Relaxed point defects in ScHf3Ni12 (Im-3m)

Each is one defect in a periodic cell, named by the atoms that it adds and removes. Nearby atoms may have rearranged, and its site needn't be the most stable one. Unless it was free, the lattice is the bulk crystal's, which may come from another functional.

One Sc vacancy (Hf12Ni48Sc3, net moment 2.4 μB), relaxed in r2SCAN:
63
Lattice="7.3699 7.3699 0 0 -7.3699 7.3699 7.3699 0 -7.3699" pbc="T T T"
Ni 5.584 0 -5.584
Ni 7.37 1.786 -5.584
Ni 5.53 -1.84 -3.689
Ni 9.21 -1.84 -3.689
Hf 3.685 0 -3.685
Hf 7.37 0 -3.688
Ni 5.53 1.84 -3.689
Ni 9.21 1.84 -3.689
Hf 7.37 3.685 -3.685
Sc 11.055 3.685 -3.685
Ni 5.53 -3.689 -1.84
Ni 9.21 -3.689 -1.84
Ni 3.681 -1.84 -1.84
Ni 7.37 -1.841 -1.841
Ni 11.058 -1.84 -1.84
Ni 1.786 0 -1.786
Ni 5.529 0 -1.841
Ni 9.211 0 -1.841
Ni 3.681 1.84 -1.84
Ni 7.37 1.841 -1.841
Ni 11.058 1.84 -1.84
Ni 5.53 3.689 -1.84
Ni 9.21 3.689 -1.84
Ni 7.37 5.584 -1.786
Ni 5.584 -5.584 0
Hf 3.685 -3.685 0
Hf 7.37 -3.688 0
Ni 1.786 -1.786 0
Ni 5.529 -1.841 0
Ni 9.211 -1.841 0
Hf 3.681 0 0
Sc 7.37 0 0
Hf 11.058 0 0
Ni 1.786 1.786 0
Ni 5.529 1.841 0
Ni 9.211 1.841 0
Hf 3.685 3.685 0
Hf 7.37 3.688 0
Ni 5.584 5.584 0
Ni 5.53 -3.689 1.84
Ni 9.21 -3.689 1.84
Ni 0 -1.786 1.786
Ni 3.681 -1.84 1.84
Ni 7.37 -1.841 1.841
Ni 11.058 -1.84 1.84
Ni 1.786 0 1.786
Ni 5.529 0 1.841
Ni 9.211 0 1.841
Ni 3.681 1.84 1.84
Ni 7.37 1.841 1.841
Ni 11.058 1.84 1.84
Ni 5.53 3.689 1.84
Ni 9.21 3.689 1.84
Hf 0 -3.685 3.685
Sc 3.685 -3.685 3.685
Ni 5.53 -1.84 3.689
Ni 9.21 -1.84 3.689
Hf 3.685 0 3.685
Hf 7.37 0 3.688
Ni 5.53 1.84 3.689
Ni 9.21 1.84 3.689
Ni 0 -5.584 5.584
Ni 5.584 0 5.584

One Hf vacancy (Hf11Ni48Sc4, net moment 3.5 μB), relaxed in r2SCAN:
63
Lattice="7.3699 7.3699 0 0 -7.3699 7.3699 7.3699 0 -7.3699" pbc="T T T"
Ni 5.531 0.005 -5.524
Ni 9.209 0.005 -5.524
Ni 11.054 1.845 -5.525
Ni 7.37 1.913 -5.457
Ni 9.153 3.685 -5.467
Ni 11.054 5.525 -5.525
Ni 5.529 -1.842 -3.685
Ni 9.211 -1.842 -3.685
Hf 3.685 0 -3.685
Hf 7.37 0.003 -3.685
Ni 5.587 1.903 -3.685
Ni 9.153 1.903 -3.685
Sc 11.056 3.685 -3.685
Ni 9.153 5.467 -3.685
Ni 7.37 1.913 -1.913
Ni 5.587 3.685 -1.903
Ni 9.153 3.685 -1.903
Ni 7.37 5.457 -1.913
Ni 5.529 -3.685 -1.842
Ni 9.211 -3.685 -1.842
Ni 7.37 -1.843 -1.843
Ni 5.531 0.005 -1.846
Ni 9.209 0.005 -1.846
Ni 11.054 1.845 -1.845
Ni 11.054 5.525 -1.845
Ni 5.531 -5.524 0.005
Ni 9.209 -5.524 0.005
Hf 3.685 -3.685 0
Hf 7.37 -3.685 0.003
Ni 5.531 -1.846 0.005
Ni 9.209 -1.846 0.005
Sc 0 0 0
Hf 3.685 0 0
Sc 7.37 0 0
Hf 11.055 0 0
Ni 5.531 1.846 -0.005
Ni 9.209 1.846 -0.005
Hf 3.685 3.685 0
Hf 7.37 3.685 -0.003
Ni 5.531 5.524 -0.005
Ni 9.209 5.524 -0.005
Ni 3.686 -5.525 1.845
Ni 0 -1.843 1.843
Ni 3.686 -1.845 1.845
Ni 5.531 -0.005 1.846
Ni 9.209 -0.005 1.846
Ni 7.37 1.843 1.843
Ni 5.529 3.685 1.842
Ni 9.211 3.685 1.842
Ni 5.587 -3.685 1.903
Ni 7.37 -1.913 1.913
Hf 0 -3.685 3.685
Sc 3.684 -3.685 3.685
Ni 5.587 -1.903 3.685
Hf 3.685 0 3.685
Hf 7.37 -0.003 3.685
Ni 5.529 1.842 3.685
Ni 9.211 1.842 3.685
Ni 0 -5.527 5.527
Ni 3.686 -5.525 5.525
Ni 3.686 -1.845 5.525
Ni 5.531 -0.005 5.524
Ni 9.209 -0.005 5.524

One Ni vacancy (Hf12Ni47Sc4), relaxed in r2SCAN:
63
Lattice="7.3699 7.3699 0 0 -7.3699 7.3699 7.3699 0 -7.3699" pbc="T T T"
Sc 7.37 0.082 -7.288
Ni 7.37 -1.817 -5.529
Ni 11.046 1.842 -5.528
Ni 9.247 3.688 -5.524
Hf 7.37 -3.679 -3.679
Ni 5.542 -1.824 -3.685
Ni 9.198 -1.824 -3.685
Hf 7.37 0.06 -3.746
Ni 9.247 1.846 -3.682
Hf 7.37 3.629 -3.741
Sc 11.076 3.693 -3.677
Ni 9.198 5.509 -3.683
Ni 5.543 -0.002 -1.862
Ni 9.197 -0.002 -1.862
Ni 7.37 1.842 -1.869
Ni 9.198 3.686 -1.861
Ni 7.37 -5.529 -1.817
Ni 5.542 -3.685 -1.824
Ni 9.198 -3.685 -1.824
Ni 7.37 -1.844 -1.844
Ni 1.827 -0.001 -1.822
Ni 12.913 -0.001 -1.822
Ni 3.689 1.843 -1.844
Ni 11.051 1.843 -1.844
Ni 7.37 5.528 -1.842
Ni 11.055 5.526 -1.844
Ni 5.543 -1.862 -0.002
Ni 9.197 -1.862 -0.002
Ni 1.827 -1.822 -0.001
Ni 12.913 -1.822 -0.001
Hf 3.706 -0.01 -0.01
Sc 7.37 -0.007 -0.007
Hf 11.034 -0.01 -0.01
Ni 1.888 1.847 -0.015
Ni 5.536 1.842 -0.005
Ni 9.204 1.842 -0.005
Ni 12.852 1.847 -0.015
Hf 3.706 3.695 -0.008
Hf 7.37 3.691 -0.006
Hf 11.034 3.695 -0.008
Hf 7.37 -3.746 0.06
Ni 3.694 -5.528 1.842
Ni 5.493 -3.682 1.846
Ni 7.37 -1.869 1.842
Ni 3.689 -1.844 1.843
Ni 11.051 -1.844 1.843
Ni 1.888 -0.015 1.847
Ni 5.536 -0.005 1.842
Ni 9.204 -0.005 1.842
Ni 12.852 -0.015 1.847
Ni 7.37 1.843 1.843
Ni 5.535 3.689 1.842
Ni 9.205 3.689 1.842
Ni 5.493 -5.524 3.688
Sc 3.663 -3.677 3.693
Ni 5.542 -1.861 3.686
Hf 3.706 -0.008 3.695
Hf 7.37 -0.006 3.691
Hf 11.034 -0.008 3.695
Ni 5.535 1.842 3.689
Ni 9.205 1.842 3.689
Ni 5.542 -3.683 5.509
Ni 3.685 -1.844 5.526
